Relaxed structures: ScSeCl

In ScSeCl, a fraction x of the Se atoms was replaced by Te. Every composition used one cell of 12 atoms with 4 of these sites, and the atoms and the lattice relaxed.

Sc4TeSe3Cl4 (Fmm2), relaxed in rev-vdW-DF2 (VASP):
{"group": "Fmm2", "cell": {"a": 7.522, "b": 10.948, "c": 14.904}, "sites": [["Cl", "4a", 0, 0, 0.4346], ["Cl", "4a", 0, 0, 0.9342], ["Cl", "8b", 0.25, 0.25, 0.0669], ["Sc", "8c", 0, 0.2414, 0.1796], ["Sc", "8d", 0.249, 0, 0.3239], ["Se", "4a", 0, 0, 0.1921], ["Se", "8b", 0.25, 0.25, 0.3104], ["Te", "4a", 0, 0, 0.6776]]}

Sc4TeSe3Cl4 (Fmm2), relaxed in r2SCAN+D3(BJ) (VASP):
{"group": "Fmm2", "cell": {"a": 7.543, "b": 10.939, "c": 14.899}, "sites": [["Cl", "4a", 0, 0, 0.4349], ["Cl", "4a", 0, 0, 0.9345], ["Cl", "8b", 0.25, 0.25, 0.0665], ["Sc", "8c", 0, 0.2412, 0.1789], ["Sc", "8d", 0.2489, 0, 0.3245], ["Se", "4a", 0, 0, 0.1937], ["Se", "8b", 0.25, 0.25, 0.309], ["Te", "4a", 0, 0, 0.679]]}

Sc2TeSeCl2 (C2/c), relaxed in rev-vdW-DF2 (VASP):
{"group": "C2/c", "cell": {"a": 7.586, "b": 15.036, "c": 6.736, "beta": 124.14}, "sites": [["Cl", "4e", 0, 0.1826, 0.25], ["Cl", "4e", 0, 0.3167, 0.75], ["Sc", "8f", 0.2392, 0.4267, 0.7315], ["Se", "4e", 0, 0.4426, 0.25], ["Te", "4e", 0, 0.0713, 0.75]]}

Sc2TeSeCl2 (C2/c), relaxed in r2SCAN+D3(BJ) (VASP):
{"group": "C2/c", "cell": {"a": 7.609, "b": 15.041, "c": 6.74, "beta": 124.23}, "sites": [["Cl", "4e", 0, 0.1835, 0.25], ["Cl", "4e", 0, 0.3172, 0.75], ["Sc", "8f", 0.2391, 0.074, 0.2312], ["Se", "4e", 0, 0.0559, 0.75], ["Te", "4e", 0, 0.43, 0.25]]}

Sc4Te3SeCl4 (Fmm2), relaxed in rev-vdW-DF2 (VASP):
{"group": "Fmm2", "cell": {"a": 7.655, "b": 11.387, "c": 15.119}, "sites": [["Cl", "4a", 0, 0, 0.0698], ["Cl", "4a", 0, 0, 0.5688], ["Cl", "8b", 0.25, 0.25, 0.4321], ["Sc", "8c", 0, 0.2401, 0.8252], ["Sc", "8d", 0.2482, 0, 0.6782], ["Se", "4a", 0, 0, 0.8081], ["Te", "4a", 0, 0, 0.3216], ["Te", "8b", 0.25, 0.25, 0.1803]]}

Sc4Te3SeCl4 (Fmm2), relaxed in r2SCAN+D3(BJ) (VASP):
{"group": "Fmm2", "cell": {"a": 7.679, "b": 11.39, "c": 15.132}, "sites": [["Cl", "4a", 0, 0, 0.0695], ["Cl", "4a", 0, 0, 0.5686], ["Cl", "8b", 0.25, 0.25, 0.4323], ["Sc", "8c", 0, 0.24, 0.8258], ["Sc", "8d", 0.2481, 0, 0.6775], ["Se", "4a", 0, 0, 0.8065], ["Te", "4a", 0, 0, 0.3202], ["Te", "8b", 0.25, 0.25, 0.1819]]}
